Relaxed structures: Ge/Al0.25Ga0.75P0.6875Sb0.3125 on GaAs(110)

Each layer is strained to the substrate's lattice, and an alloy is one quasirandom cell.

Bulk Al0.25Ga0.75P0.6875Sb0.3125, strained in its (110) plane (4 Al, 12 Ga, 11 P and 5 Sb atoms), relaxed in r2SCAN+rVV10:
32
Lattice="7.9917 0 0 0 11.302 0 0 0 8.0006" pbc="T T T"
Ga 3.999 0.108 0.826
Al 0.01 0.315 1.021
P 1.961 4.238 1
P 6.034 4.236 1.004
Al 0.023 5.622 1.001
Sb 1.939 9.894 1.002
Sb 6.061 9.886 1.02
Al 3.979 5.495 1.139
Sb 3.989 1.485 3.012
P 0.03 1.551 3.034
Ga 6.134 2.942 3.028
Ga 1.881 2.97 3.006
P 0.02 6.95 3.027
P 3.964 6.938 3.031
Ga 5.982 8.228 3.021
Ga 1.989 8.365 3.123
Ga 4.001 5.495 4.901
Ga 0.099 0.15 4.97
P 1.969 4.246 4.994
P 6.032 4.246 4.995
Ga 0.004 5.602 5.01
P 1.923 9.9 4.991
Sb 6.02 9.881 5.009
Ga 3.846 11.291 5.135
Al 1.82 8.455 6.849
P 0.02 1.534 6.962
P 3.967 1.525 6.955
Ga 1.99 2.9 6.985
Ga 5.998 2.869 6.964
P 0.05 6.915 6.984
Sb 3.979 6.986 6.998
Ga 6.188 8.311 7.011

A superlattice of the two layers (8 Al, 24 Ga, 64 Ge, 22 P and 10 Sb atoms), relaxed in r2SCAN:
128
Lattice="7.9917 0 0 0 11.302 0 0 0 31.9885" pbc="T T T"
Ge 3.992 0.062 0.943
Ge 6.008 4.207 0.911
Ge 1.971 9.967 0.914
Ge 0.008 0.116 0.958
Ge 1.987 4.206 0.955
Ge 0.014 5.654 0.973
Ge 6.026 9.966 0.977
Ge 3.99 5.571 1.113
Ge 4.005 1.494 2.947
Ge 7.99 7.159 2.932
Ge 1.997 8.584 2.941
Ge 7.987 1.505 2.98
Ge 1.993 2.892 3
Ge 6.003 2.913 2.98
Ge 3.999 7.155 2.983
Ge 5.997 8.589 2.992
Ge 0.003 5.74 4.941
Ge 0 0.065 4.965
Ge 3.999 0.079 4.951
Ge 2.004 4.329 4.98
Ge 5.99 4.334 4.974
Ge 3.995 5.754 4.989
Ge 2.003 9.96 4.967
Ge 5.992 9.961 5.002
Ge 3.996 1.505 6.949
Ge 0.002 1.503 6.961
Ge 1.999 2.921 6.983
Ge 5.996 2.921 6.979
Ge 0.003 7.14 6.956
Ge 3.996 7.144 6.994
Ge 1.999 8.557 6.971
Ge 5.996 8.55 6.987
Ge 3.998 0.084 8.943
Ge 0.001 0.091 8.967
Ge 1.997 4.319 9
Ge 5.997 4.32 8.999
Ge 0.003 5.739 8.969
Ge 3.996 5.735 8.991
Ge 1.996 9.979 8.959
Ge 5.998 9.978 8.96
Ge 0.002 1.48 10.99
Ge 3.996 1.478 10.952
Ge 2.001 2.887 10.995
Ge 5.993 2.887 10.999
Ge 0.002 7.16 10.965
Ge 3.996 7.166 10.975
Ge 1.997 8.585 10.968
Ge 5.997 8.581 10.956
Ge 0.004 5.711 12.938
Ge 3.998 0.117 12.982
Ge 7.991 0.111 13.028
Ge 2.005 4.323 12.979
Ge 5.989 4.329 12.984
Ge 3.995 5.732 12.952
Ge 2 9.988 12.984
Ge 5.993 9.99 12.954
Ge 1.988 8.394 14.84
Ge 6.005 8.406 14.799
Ge 4.002 1.52 15.001
Ge 1.99 2.927 15.007
Ge 6.002 2.947 15.025
Ge 4.004 7.014 15.012
Ge 7.985 7.005 14.989
Ge 7.985 1.513 15.061
Ga 4.004 0.023 16.887
P 1.976 4.247 17.009
Al 0.007 5.604 17.044
Al 3.986 5.566 17.038
Sb 1.969 9.788 17.037
Sb 6.031 9.766 16.999
Al 0 0.175 17.115
P 6.015 4.241 17.06
Ga 1.887 2.913 18.998
Ga 6.121 2.864 19.042
P 3.959 6.852 19.042
Ga 5.984 8.114 19.008
Sb 3.978 1.413 19.052
P 0.034 1.479 19.074
P 0.027 6.861 19.092
Ga 1.994 8.266 19.152
Ga 3.998 5.401 20.903
Ga 0.103 0.088 21.007
P 1.966 4.159 21.007
P 6.032 4.161 21.01
P 1.922 9.834 21.001
Sb 6.023 9.819 20.972
Ga 0.004 5.514 21.052
Ga 3.845 11.221 21.168
Al 1.818 8.386 22.857
P 3.97 1.441 22.993
P 0.018 1.457 22.991
Ga 1.993 2.812 22.997
Ga 5.996 2.788 22.974
P 0.043 6.852 23.004
Sb 3.976 6.915 22.988
Ga 6.18 8.252 22.991
Ga 3.997 0.033 24.87
Al 0.008 0.234 25.035
P 1.962 4.169 24.988
P 6.032 4.166 24.99
Al 0.021 5.545 25.006
Sb 1.937 9.814 25.017
Sb 6.059 9.806 25.027
Al 3.981 5.422 25.129
Sb 3.986 1.425 27.049
P 0.028 1.487 27.03
Ga 1.877 2.912 26.992
Ga 6.133 2.882 27.007
P 3.965 6.848 27.031
P 0.021 6.861 27.031
Ga 5.985 8.135 27.026
Ga 1.99 8.267 27.123
Ga 0.103 0.046 28.934
Ga 3.999 5.411 28.911
P 1.959 4.168 28.988
P 6.037 4.164 28.977
Ga 0 5.546 29.032
P 1.919 9.8 28.976
Sb 6.028 9.783 29.015
Ga 3.844 11.169 29.132
P 0.023 1.398 30.918
Ga 5.994 2.74 30.907
Ga 1.995 2.782 30.95
Al 1.823 8.505 30.945
P 3.966 1.379 30.956
P 0.028 6.955 30.982
Sb 3.984 7.014 30.954
Ga 6.17 8.379 31.159
